Relaxed structures: Fm-3m Al(111) on P42/mnm TiO2(100)

10 cells of Al(111) on 5 of TiO2(100), with [21-3] along [012]; the film is strained by +0.7% and −1.7% in the plane and +0.6% along its normal. The learned potential PET-MAD placed the film on the substrate, for up to three pairs of terminations. DFT then relaxed up to 6 Å on each side of the interface, with the rest of the substrate held and the rest of the film rigid, and the same atoms of each slab alone.

The interface (Al60O80Ti40), relaxed in r2SCAN+rVV10:
180
Lattice="-5.9148 4.5875 0 -2.9574 -9.175 0 0 0 46.08" pbc="T T F"
O -2.959 -7.46 7
O -5.917 -2.873 7
O -2.959 -2.873 7
O -5.917 1.715 7
O -2.959 1.715 7
Ti -4.44 -6.964 7.975
Ti -7.397 -2.377 7.975
Ti -4.44 -2.376 7.975
Ti -1.482 -2.377 7.975
Ti -4.44 2.211 7.975
O -5.912 -5.762 8.757
O -2.955 -5.762 8.757
O -5.912 -1.175 8.757
O -2.955 -1.175 8.757
O -5.912 3.413 8.757
O -7.393 -3.583 9.343
O -4.435 -3.583 9.343
O -1.478 -3.583 9.343
O -4.435 1.005 9.343
O -1.478 1.005 9.343
Ti -5.925 -4.62 10.217
Ti -2.967 -4.62 10.217
Ti -5.925 -0.033 10.217
Ti -2.967 -0.033 10.217
Ti -5.925 4.555 10.217
O -7.394 -5.435 11.111
O -4.437 -5.435 11.111
O -7.394 -0.848 11.111
O -4.437 -0.848 11.111
O -1.479 -0.848 11.111
O -2.957 -7.725 11.625
O -5.914 -3.138 11.625
O -2.957 -3.138 11.625
O -5.914 1.45 11.625
O -2.957 1.45 11.625
Ti -4.436 -6.881 12.53
Ti -7.394 -2.294 12.53
Ti -4.436 -2.294 12.53
Ti -1.479 -2.294 12.53
Ti -4.436 2.294 12.53
O -5.915 -5.983 13.428
O -2.957 -5.983 13.428
O -5.915 -1.396 13.428
O -2.957 -1.396 13.428
O -5.915 3.192 13.428
O -7.393 -3.69 13.926
O -4.436 -3.689 13.926
O -1.479 -3.689 13.926
O -4.436 0.898 13.926
O -1.479 0.898 13.926
Ti -5.915 -4.588 14.824
Ti -2.957 -4.588 14.824
Ti -5.915 0 14.824
Ti -2.957 0 14.824
Ti 0 0 14.824
O -7.393 -5.485 15.722
O -4.436 -5.485 15.722
O -7.393 -0.898 15.722
O -4.436 -0.898 15.722
O -1.479 -0.898 15.722
O -2.957 -7.779 16.22
O -5.915 -3.192 16.22
O -2.957 -3.192 16.22
O -5.915 1.396 16.22
O -2.957 1.396 16.22
Ti -4.436 -6.881 17.117
Ti -7.394 -2.294 17.117
Ti -4.436 -2.294 17.117
Ti -1.479 -2.294 17.117
Ti -4.436 2.294 17.117
O -5.915 -5.983 18.015
O -2.957 -5.983 18.015
O -5.915 -1.396 18.015
O -2.957 -1.396 18.015
O -5.915 3.192 18.015
O -7.393 -3.69 18.513
O -4.436 -3.689 18.513
O -1.479 -3.689 18.513
O -4.436 0.898 18.513
O -1.479 0.898 18.513
Ti -5.915 -4.588 19.411
Ti -2.957 -4.588 19.411
Ti -5.915 0 19.411
Ti -2.957 0 19.411
Ti 0 0 19.411
O -7.394 -5.494 20.341
O -4.435 -5.497 20.342
O -7.392 -0.908 20.343
O -4.437 -0.903 20.346
O -1.48 -0.903 20.344
O -2.955 -7.811 20.878
O -5.911 -3.222 20.878
O -2.957 -3.219 20.876
O -5.917 1.371 20.872
O -2.956 1.367 20.874
Ti -4.437 -6.871 21.673
Ti -7.391 -2.281 21.674
Ti -4.435 -2.274 21.677
Ti -1.481 -2.273 21.675
Ti -4.44 2.308 21.672
O -5.914 -5.885 22.655
O -2.953 -5.885 22.653
O -5.912 -1.301 22.674
O -2.956 -1.298 22.677
O -5.909 3.291 22.668
O -7.399 -3.517 23.267
O -4.438 -3.512 23.261
O -1.468 -3.512 23.25
O -4.43 1.07 23.256
O -1.478 1.07 23.273
Ti -5.919 -4.594 23.901
Ti -2.953 -4.584 23.886
Ti -5.907 0.004 23.91
Ti -2.955 -0.002 23.926
Ti -5.914 4.579 23.923
O -7.384 -5.184 25.101
O -4.428 -5.199 25.051
O -7.397 -0.556 25.091
O -1.479 -0.597 25.112
O -4.441 -0.541 25.135
Al -4.416 -5.298 26.848
Al -7.357 -5.272 26.923
Al -1.498 -0.691 26.924
Al -7.392 -0.61 26.9
Al -4.474 -0.639 26.959
Al -2.873 -7.54 27.533
Al -5.968 -2.974 27.508
Al -3.132 -2.969 27.528
Al -2.825 1.625 27.549
Al -5.894 1.708 27.551
Al -1.884 -5.787 29.646
Al -4.553 -4.772 29.627
Al -0.441 -1.099 29.638
Al -3.055 -0.261 29.584
Al -7.249 -3.899 29.742
Al -5.055 -2.059 29.785
Al -3.756 2.584 29.794
Al -4.054 -7.526 29.852
Al -2.38 -3.015 29.939
Al -5.7 0.613 29.875
Al -2.359 -7.271 32.124
Al -5.02 -6.354 32.124
Al -7.682 -5.436 32.124
Al -2.95 -4.519 32.124
Al -5.612 -3.601 32.124
Al -0.88 -2.684 32.124
Al -3.542 -1.766 32.124
Al -6.203 -0.849 32.124
Al -1.472 0.069 32.124
Al -4.133 0.986 32.124
Al -2.852 -8.8 34.433
Al -3.443 -6.048 34.433
Al -6.105 -5.13 34.433
Al -1.373 -4.213 34.433
Al -4.035 -3.295 34.433
Al -6.696 -2.378 34.433
Al -1.964 -1.46 34.433
Al -4.626 -0.543 34.433
Al -2.556 1.292 34.433
Al -5.218 2.21 34.433
Al -3.92 -7.591 36.738
Al -4.511 -4.838 36.738
Al -7.173 -3.921 36.738
Al -2.441 -3.003 36.738
Al -5.103 -2.086 36.738
Al -7.765 -1.168 36.738
Al -3.033 -0.251 36.738
Al -5.694 0.667 36.738
Al -3.624 2.502 36.738
Al -6.286 3.419 36.738
Al -4.995 -6.377 39.063
Al -7.657 -5.46 39.063
Al -2.925 -4.542 39.063
Al -5.586 -3.625 39.063
Al -8.248 -2.707 39.063
Al -3.516 -1.79 39.063
Al -6.178 -0.872 39.063
Al -1.446 0.045 39.063
Al -4.108 0.963 39.063
Al -6.769 1.88 39.063

The strained slab of Fm-3m Al(111) alone (Al60), relaxed in r2SCAN+rVV10:
60
Lattice="-5.9148 4.5875 0 -2.9574 -9.175 0 0 0 25.6" pbc="T T F"
Al -2.86 -8.746 6.969
Al -3.451 -5.993 6.969
Al -6.113 -5.076 6.969
Al -1.381 -4.158 6.969
Al -4.043 -3.241 6.969
Al -6.704 -2.323 6.969
Al -1.972 -1.406 6.969
Al -4.634 -0.488 6.969
Al -2.564 1.347 6.969
Al -5.226 2.264 6.969
Al -3.946 -7.543 9.278
Al -1.876 -5.708 9.278
Al -4.537 -4.79 9.278
Al -7.199 -3.873 9.278
Al -2.467 -2.955 9.278
Al -5.129 -2.038 9.278
Al -0.397 -1.12 9.278
Al -3.059 -0.203 9.278
Al -5.72 0.715 9.278
Al -3.65 2.55 9.278
Al -2.358 -7.253 11.644
Al -5.02 -6.335 11.644
Al -7.682 -5.418 11.644
Al -2.95 -4.5 11.644
Al -5.611 -3.583 11.644
Al -0.879 -2.665 11.644
Al -3.541 -1.748 11.644
Al -6.203 -0.83 11.644
Al -1.471 0.087 11.644
Al -4.133 1.005 11.644
Al -2.851 -8.782 13.954
Al -3.443 -6.029 13.954
Al -6.104 -5.112 13.954
Al -1.372 -4.194 13.954
Al -4.034 -3.277 13.954
Al -6.696 -2.359 13.954
Al -1.964 -1.442 13.954
Al -4.626 -0.524 13.954
Al -2.555 1.311 13.954
Al -5.217 2.228 13.954
Al -3.919 -7.572 16.258
Al -1.849 -5.737 16.258
Al -4.511 -4.82 16.258
Al -7.173 -3.902 16.258
Al -2.441 -2.985 16.258
Al -5.102 -2.067 16.258
Al -0.371 -1.15 16.258
Al -3.032 -0.232 16.258
Al -5.694 0.685 16.258
Al -3.624 2.52 16.258
Al -4.995 -6.359 18.584
Al -7.656 -5.441 18.584
Al -2.924 -4.524 18.584
Al -5.586 -3.607 18.584
Al -8.248 -2.689 18.584
Al -3.516 -1.772 18.584
Al -6.177 -0.854 18.584
Al -1.446 0.064 18.584
Al -4.107 0.981 18.584
Al -6.769 1.899 18.584
